Relaxed structures from a DFT study of the reaction O-H* + O-Hf(NMe2)3* → (O)2Hf(NMe2)2* + HNMe2 (later ligand exchange; following O-H* + Hf(NMe2)4 → O-Hf(NMe2)3* + HNMe2; the grafted Hf is bonded to two O and one OH of the surface) on hydroxylated monoclinic HfO2(001), with 7.6 bridging OH per nm²

They can include metastable forms and reference structures, such as a clean host or a free molecule. Learned potentials proposed many of the starting structures, and made any amorphous part.

A slab (C4H26Hf33N2O72), relaxed in r2SCAN+rVV10 with the first 36 atoms held:
137
Lattice="10.179 0 0 0 10.3684 0 0 0 27.5" pbc="T T F"
H 3.292 1.962 6
H 8.381 1.962 6.001
H 3.289 7.146 6
H 8.379 7.145 6
O 3.831 1.323 6.473
O 8.92 1.324 6.473
O 3.829 6.508 6.472
O 8.919 6.507 6.472
H 0.565 0.193 6.641
H 5.654 0.192 6.641
H 0.564 5.377 6.64
H 5.653 5.374 6.643
O 4.339 3.886 6.775
O 9.429 3.885 6.775
O 4.34 9.07 6.774
O 9.429 9.07 6.774
O 1.188 0.791 7.1
O 6.277 0.791 7.099
O 1.187 5.975 7.099
O 6.276 5.973 7.1
Hf 2.993 4.966 7.691
Hf 8.083 4.966 7.691
Hf 2.994 10.15 7.691
Hf 8.083 10.15 7.691
Hf 5.069 2.406 7.925
Hf 10.158 2.406 7.924
Hf 5.069 7.59 7.924
Hf 10.158 7.59 7.924
O 1.733 3.438 8.218
O 6.823 3.437 8.218
O 1.733 8.621 8.218
O 6.823 8.621 8.218
O 3.591 1.225 9.029
O 8.681 1.225 9.029
O 3.592 6.409 9.028
O 8.681 6.409 9.028
O 4.036 3.886 9.308
O 9.121 3.884 9.308
O 4.032 9.071 9.318
O 9.128 9.075 9.307
O 5.907 1.634 9.829
O 0.811 1.652 9.85
O 0.809 6.839 9.84
O 5.911 6.82 9.822
Hf 2.47 2.769 10.203
Hf 7.55 2.767 10.199
Hf 2.457 7.964 10.212
Hf 7.555 7.956 10.193
Hf 4.696 5.408 10.649
Hf 9.792 5.394 10.644
Hf 4.692 0.219 10.66
Hf 9.805 0.21 10.667
O 6.374 4.246 10.95
O 1.311 4.266 10.924
O 6.374 9.433 10.95
O 1.317 9.464 10.953
O 3.123 1.324 11.618
O 8.221 1.328 11.611
O 3.126 6.513 11.593
O 8.22 6.504 11.582
O 8.709 9.013 11.846
O 3.629 3.823 11.873
O 8.701 3.839 11.865
O 3.628 9.039 11.899
O 5.464 0.926 12.52
O 0.357 6.055 12.522
O 5.458 6.115 12.505
O 0.341 0.869 12.584
Hf 2.061 4.942 12.8
Hf 7.135 4.962 12.802
Hf 7.142 10.135 12.799
Hf 2.082 10.139 12.875
Hf 9.39 7.571 13.237
Hf 4.266 2.374 13.29
Hf 9.356 2.402 13.268
Hf 4.287 7.599 13.289
O 0.854 3.488 13.585
O 0.91 8.632 13.567
O 5.921 3.524 13.661
O 5.947 8.731 13.651
O 7.812 6.468 14.139
O 2.72 1.301 14.218
O 7.75 1.274 14.216
O 2.703 6.461 14.153
O 3.165 3.938 14.415
O 8.241 3.963 14.415
O 8.31 9.121 14.367
O 3.195 9.151 14.515
O 5.022 6.875 15.185
O 5.041 1.7 15.327
O 9.992 1.836 15.271
O 10.083 6.948 15.25
Hf 1.633 2.744 15.505
Hf 6.743 2.817 15.505
Hf 1.685 7.94 15.512
Hf 6.753 7.961 15.528
Hf 8.877 0.147 15.712
Hf 3.755 5.388 15.738
Hf 8.816 5.432 15.77
Hf 3.747 0.233 16.057
O 0.498 9.648 16.138
O 0.452 4.419 16.329
O 5.6 4.437 16.312
O 5.436 9.274 16.491
H 1.116 10.362 16.506
H 1.104 5.084 16.645
O 2.122 1.209 16.7
H 6.227 5.118 16.667
O 2.417 6.44 16.702
O 7.413 6.447 16.69
O 7.51 1.329 16.864
O 2.946 3.765 16.861
O 7.944 9.125 16.889
O 8.022 3.836 16.964
O 2.752 8.971 17.061
H 8.663 3.209 17.309
H 3.305 8.281 17.437
H 2.788 3.712 17.805
H 4.981 2.815 17.91
Hf 6.576 10.264 17.868
N 4.57 0.748 18.19
C 4.653 2.122 18.682
H 3.67 2.458 19.044
H 4.095 9.254 19.124
H 2.842 0.12 19.26
H 6.454 7.868 19.307
C 3.927 10.326 19.256
H 5.334 2.199 19.547
N 7.062 9.828 19.791
H 4.34 0.231 20.233
C 6.859 8.441 20.154
H 7.801 7.947 20.429
H 7.826 1.269 20.521
C 7.677 0.234 20.841
H 6.156 8.33 20.993
H 8.659 10.198 21.127
H 7.056 0.256 21.75

A slab (C4H26Hf33N2O72), relaxed in r2SCAN+rVV10 with the first 36 atoms held:
137
Lattice="10.179 0 0 0 10.3684 0 0 0 27.5" pbc="T T F"
H 3.292 1.962 6
H 8.381 1.962 6.001
H 3.289 7.146 6
H 8.379 7.145 6
O 3.831 1.323 6.473
O 8.92 1.324 6.473
O 3.829 6.508 6.472
O 8.919 6.507 6.472
H 0.565 0.193 6.641
H 5.654 0.192 6.641
H 0.564 5.377 6.64
H 5.653 5.374 6.643
O 4.339 3.886 6.775
O 9.429 3.885 6.775
O 4.34 9.07 6.774
O 9.429 9.07 6.774
O 1.188 0.791 7.1
O 6.277 0.791 7.099
O 1.187 5.975 7.099
O 6.276 5.973 7.1
Hf 2.993 4.966 7.691
Hf 8.083 4.966 7.691
Hf 2.994 10.15 7.691
Hf 8.083 10.15 7.691
Hf 5.069 2.406 7.925
Hf 10.158 2.406 7.924
Hf 5.069 7.59 7.924
Hf 10.158 7.59 7.924
O 1.733 3.438 8.218
O 6.823 3.437 8.218
O 1.733 8.621 8.218
O 6.823 8.621 8.218
O 3.591 1.225 9.029
O 8.681 1.225 9.029
O 3.592 6.409 9.028
O 8.681 6.409 9.028
O 4.036 3.886 9.308
O 9.121 3.884 9.308
O 4.032 9.071 9.318
O 9.128 9.075 9.307
O 5.907 1.633 9.829
O 0.811 1.652 9.849
O 0.809 6.839 9.839
O 5.911 6.819 9.822
Hf 2.47 2.77 10.203
Hf 7.55 2.767 10.199
Hf 2.457 7.964 10.212
Hf 7.555 7.956 10.193
Hf 4.696 5.408 10.649
Hf 9.791 5.394 10.644
Hf 4.691 0.219 10.66
Hf 9.805 0.21 10.666
O 1.31 4.266 10.924
O 6.373 4.245 10.95
O 6.372 9.431 10.952
O 1.317 9.463 10.954
O 3.122 1.324 11.618
O 8.221 1.327 11.61
O 3.126 6.513 11.593
O 8.219 6.504 11.583
O 8.708 9.013 11.846
O 3.629 3.823 11.873
O 8.701 3.839 11.864
O 3.627 9.038 11.901
O 5.463 0.925 12.52
O 0.357 6.056 12.521
O 5.458 6.116 12.507
O 0.341 0.87 12.583
Hf 2.062 4.943 12.8
Hf 7.134 4.961 12.802
Hf 7.141 10.134 12.799
Hf 2.081 10.139 12.876
Hf 9.39 7.571 13.238
Hf 4.266 2.374 13.289
Hf 9.356 2.403 13.267
Hf 4.288 7.6 13.291
O 0.853 3.489 13.585
O 0.909 8.634 13.569
O 5.921 3.522 13.66
O 5.946 8.733 13.657
O 7.811 6.468 14.14
O 2.719 1.302 14.219
O 7.751 1.273 14.213
O 2.704 6.463 14.154
O 3.165 3.94 14.413
O 8.24 3.961 14.415
O 8.308 9.118 14.367
O 3.194 9.152 14.518
O 5.023 6.875 15.188
O 10.084 6.945 15.249
O 5.04 1.698 15.326
O 9.993 1.834 15.269
Hf 1.632 2.745 15.503
Hf 6.744 2.81 15.506
Hf 1.684 7.941 15.514
Hf 6.757 7.956 15.531
Hf 8.873 0.147 15.71
Hf 3.756 5.388 15.739
Hf 8.818 5.428 15.77
Hf 3.742 0.237 16.056
O 0.495 9.647 16.144
O 0.453 4.418 16.331
O 5.6 4.433 16.311
O 5.431 9.271 16.502
H 1.113 10.36 16.51
O 2.121 1.211 16.703
H 1.105 5.079 16.652
H 6.227 5.111 16.669
O 2.419 6.442 16.702
O 7.416 6.443 16.688
O 7.51 1.316 16.856
O 2.946 3.764 16.857
O 7.949 9.123 16.89
O 8.022 3.83 16.962
O 2.751 8.973 17.064
H 8.662 3.205 17.313
H 3.308 8.279 17.429
H 2.815 3.683 17.802
H 4.973 2.825 17.913
Hf 6.565 10.243 17.871
N 4.573 0.758 18.188
C 4.647 2.131 18.684
H 3.662 2.46 19.047
H 4.118 9.255 19.11
H 2.855 0.101 19.259
H 8.723 0.721 19.289
C 3.942 10.326 19.251
H 5.33 2.207 19.546
N 7.099 9.829 19.792
C 8.41 0.022 20.078
H 9.186 9.614 20.147
H 4.351 0.232 20.23
H 5.74 8.426 20.556
C 6.698 8.885 20.808
H 7.436 8.078 20.92
H 8.414 0.594 21.017
H 6.588 9.367 21.791

A slab (C4H26Hf33N2O72), relaxed in r2SCAN+rVV10 with the first 36 atoms held:
137
Lattice="10.179 0 0 0 10.3684 0 0 0 27.5" pbc="T T F"
H 3.292 1.962 6
H 8.381 1.962 6.001
H 3.289 7.146 6
H 8.379 7.145 6
O 3.831 1.323 6.473
O 8.92 1.324 6.473
O 3.829 6.508 6.472
O 8.919 6.507 6.472
H 0.565 0.193 6.641
H 5.654 0.192 6.641
H 0.564 5.377 6.64
H 5.653 5.374 6.643
O 4.339 3.886 6.775
O 9.429 3.885 6.775
O 4.34 9.07 6.774
O 9.429 9.07 6.774
O 1.188 0.791 7.1
O 6.277 0.791 7.099
O 1.187 5.975 7.099
O 6.276 5.973 7.1
Hf 2.993 4.966 7.691
Hf 8.083 4.966 7.691
Hf 2.994 10.15 7.691
Hf 8.083 10.15 7.691
Hf 5.069 2.406 7.925
Hf 10.158 2.406 7.924
Hf 5.069 7.59 7.924
Hf 10.158 7.59 7.924
O 1.733 3.438 8.218
O 6.823 3.437 8.218
O 1.733 8.621 8.218
O 6.823 8.621 8.218
O 3.591 1.225 9.029
O 8.681 1.225 9.029
O 3.592 6.409 9.028
O 8.681 6.409 9.028
O 4.036 3.886 9.308
O 9.121 3.884 9.308
O 4.032 9.071 9.318
O 9.128 9.075 9.307
O 5.907 1.634 9.83
O 0.811 1.652 9.85
O 0.808 6.839 9.84
O 5.91 6.82 9.822
Hf 2.47 2.769 10.202
Hf 7.55 2.767 10.199
Hf 2.457 7.964 10.211
Hf 7.554 7.956 10.193
Hf 4.696 5.408 10.649
Hf 9.791 5.394 10.644
Hf 4.692 0.219 10.66
Hf 9.805 0.21 10.667
O 6.374 4.246 10.95
O 1.311 4.266 10.924
O 6.374 9.433 10.95
O 1.317 9.464 10.953
O 3.123 1.324 11.618
O 8.221 1.327 11.611
O 3.126 6.513 11.593
O 8.22 6.504 11.583
O 8.709 9.013 11.846
O 3.629 3.823 11.873
O 8.701 3.838 11.865
O 3.628 9.039 11.899
O 5.464 0.925 12.52
O 0.356 6.055 12.522
O 5.458 6.115 12.505
O 0.341 0.87 12.584
Hf 2.061 4.941 12.8
Hf 7.135 4.962 12.802
Hf 7.142 10.135 12.8
Hf 2.082 10.139 12.875
Hf 9.39 7.571 13.238
Hf 4.266 2.374 13.29
Hf 9.355 2.402 13.269
Hf 4.287 7.599 13.289
O 0.853 3.488 13.585
O 0.91 8.632 13.567
O 5.921 3.523 13.66
O 5.947 8.73 13.651
O 7.812 6.468 14.14
O 2.72 1.301 14.218
O 7.75 1.274 14.217
O 2.703 6.461 14.153
O 3.165 3.938 14.415
O 8.241 3.963 14.416
O 8.31 9.121 14.369
O 3.194 9.15 14.514
O 5.022 6.875 15.185
O 5.04 1.7 15.325
O 9.992 1.836 15.271
O 10.083 6.947 15.251
Hf 1.633 2.744 15.505
Hf 6.743 2.817 15.505
Hf 1.685 7.94 15.512
Hf 6.753 7.96 15.527
Hf 8.876 0.147 15.713
Hf 3.755 5.388 15.738
Hf 8.816 5.432 15.771
Hf 3.746 0.234 16.055
O 0.497 9.648 16.138
O 0.452 4.419 16.329
O 5.6 4.436 16.311
O 5.435 9.273 16.489
H 1.116 10.362 16.505
H 1.104 5.083 16.645
O 2.121 1.209 16.699
H 6.225 5.117 16.666
O 2.417 6.441 16.702
O 7.413 6.447 16.69
O 7.508 1.327 16.864
O 2.944 3.766 16.861
O 7.945 9.122 16.892
O 8.02 3.836 16.964
O 2.752 8.972 17.06
H 8.659 3.208 17.313
H 3.305 8.283 17.438
H 2.786 3.714 17.804
H 4.975 2.82 17.905
Hf 6.575 10.258 17.866
N 4.572 0.752 18.185
C 4.649 2.126 18.677
H 3.665 2.458 19.039
H 4.103 9.257 19.121
H 2.845 0.117 19.249
C 3.929 10.328 19.249
H 6.564 7.832 19.27
H 5.33 2.206 19.541
N 7.023 9.82 19.799
H 4.336 0.237 20.229
C 6.846 8.427 20.151
H 7.775 7.981 20.532
H 7.614 1.298 20.596
C 7.459 0.261 20.909
H 6.064 8.288 20.913
H 8.406 10.266 21.334
H 6.72 0.271 21.726

A slab (C4H26Hf33N2O72), relaxed in r2SCAN+rVV10 with the first 36 atoms held:
137
Lattice="10.179 0 0 0 10.3684 0 0 0 27.5" pbc="T T F"
H 3.292 1.962 6
H 8.381 1.962 6.001
H 3.289 7.146 6
H 8.379 7.145 6
O 3.831 1.323 6.473
O 8.92 1.324 6.473
O 3.829 6.508 6.472
O 8.919 6.507 6.472
H 0.565 0.193 6.641
H 5.654 0.192 6.641
H 0.564 5.377 6.64
H 5.653 5.374 6.643
O 4.339 3.886 6.775
O 9.429 3.885 6.775
O 4.34 9.07 6.774
O 9.429 9.07 6.774
O 1.188 0.791 7.1
O 6.277 0.791 7.099
O 1.187 5.975 7.099
O 6.276 5.973 7.1
Hf 2.993 4.966 7.691
Hf 8.083 4.966 7.691
Hf 2.994 10.15 7.691
Hf 8.083 10.15 7.691
Hf 5.069 2.406 7.925
Hf 10.158 2.406 7.924
Hf 5.069 7.59 7.924
Hf 10.158 7.59 7.924
O 1.733 3.438 8.218
O 6.823 3.437 8.218
O 1.733 8.621 8.218
O 6.823 8.621 8.218
O 3.591 1.225 9.029
O 8.681 1.225 9.029
O 3.592 6.409 9.028
O 8.681 6.409 9.028
O 4.036 3.886 9.308
O 9.121 3.884 9.307
O 4.032 9.071 9.318
O 9.128 9.075 9.307
O 5.907 1.633 9.83
O 0.811 1.652 9.849
O 0.809 6.839 9.84
O 5.911 6.819 9.821
Hf 2.47 2.77 10.203
Hf 7.55 2.767 10.199
Hf 2.457 7.964 10.212
Hf 7.554 7.956 10.193
Hf 4.696 5.408 10.649
Hf 9.791 5.394 10.644
Hf 4.691 0.219 10.66
Hf 9.805 0.209 10.667
O 1.311 4.266 10.923
O 6.373 4.245 10.951
O 6.372 9.431 10.952
O 1.317 9.463 10.954
O 3.122 1.324 11.619
O 8.221 1.327 11.61
O 3.126 6.513 11.593
O 8.219 6.504 11.583
O 8.708 9.013 11.845
O 3.629 3.823 11.872
O 8.7 3.839 11.864
O 3.627 9.038 11.901
O 5.464 0.927 12.52
O 0.356 6.056 12.521
O 5.458 6.116 12.506
O 0.342 0.87 12.583
Hf 2.062 4.944 12.8
Hf 7.134 4.961 12.803
Hf 7.14 10.134 12.799
Hf 2.082 10.138 12.876
Hf 9.39 7.572 13.237
Hf 4.266 2.375 13.29
Hf 9.355 2.402 13.267
Hf 4.288 7.6 13.291
O 0.851 3.49 13.584
O 0.909 8.634 13.569
O 5.92 3.524 13.662
O 5.945 8.733 13.658
O 7.812 6.469 14.14
O 2.72 1.302 14.22
O 7.75 1.274 14.212
O 2.705 6.464 14.154
O 3.162 3.943 14.411
O 8.241 3.962 14.415
O 8.308 9.119 14.366
O 3.194 9.152 14.518
O 5.025 6.872 15.187
O 10.084 6.946 15.249
O 5.041 1.698 15.326
O 9.993 1.833 15.268
Hf 1.632 2.745 15.502
Hf 6.745 2.811 15.507
Hf 1.685 7.94 15.514
Hf 6.758 7.955 15.531
Hf 8.874 0.147 15.709
Hf 3.757 5.386 15.741
Hf 8.82 5.428 15.769
Hf 3.742 0.237 16.057
O 0.495 9.647 16.143
O 0.455 4.417 16.328
O 5.601 4.431 16.318
O 5.431 9.27 16.504
H 1.112 10.358 16.513
O 2.124 1.214 16.704
H 1.108 5.069 16.663
H 6.228 5.111 16.672
O 2.424 6.445 16.703
O 7.418 6.441 16.688
O 7.509 1.316 16.855
O 2.948 3.76 16.852
O 7.95 9.122 16.889
O 8.024 3.829 16.962
O 2.751 8.973 17.064
H 8.666 3.203 17.308
H 3.306 8.279 17.429
H 2.889 3.601 17.794
H 4.982 2.825 17.932
Hf 6.566 10.242 17.87
N 4.575 0.758 18.192
C 4.646 2.126 18.696
H 3.659 2.454 19.058
H 4.128 9.248 19.104
H 2.862 0.09 19.265
C 3.949 10.317 19.253
H 8.649 0.842 19.371
H 5.322 2.197 19.564
N 7.1 9.833 19.792
C 8.367 0.094 20.126
H 4.362 0.217 20.232
H 9.19 9.734 20.183
H 5.809 8.329 20.476
C 6.732 8.833 20.766
H 7.512 8.065 20.867
H 8.317 0.628 21.086
H 6.574 9.273 21.761
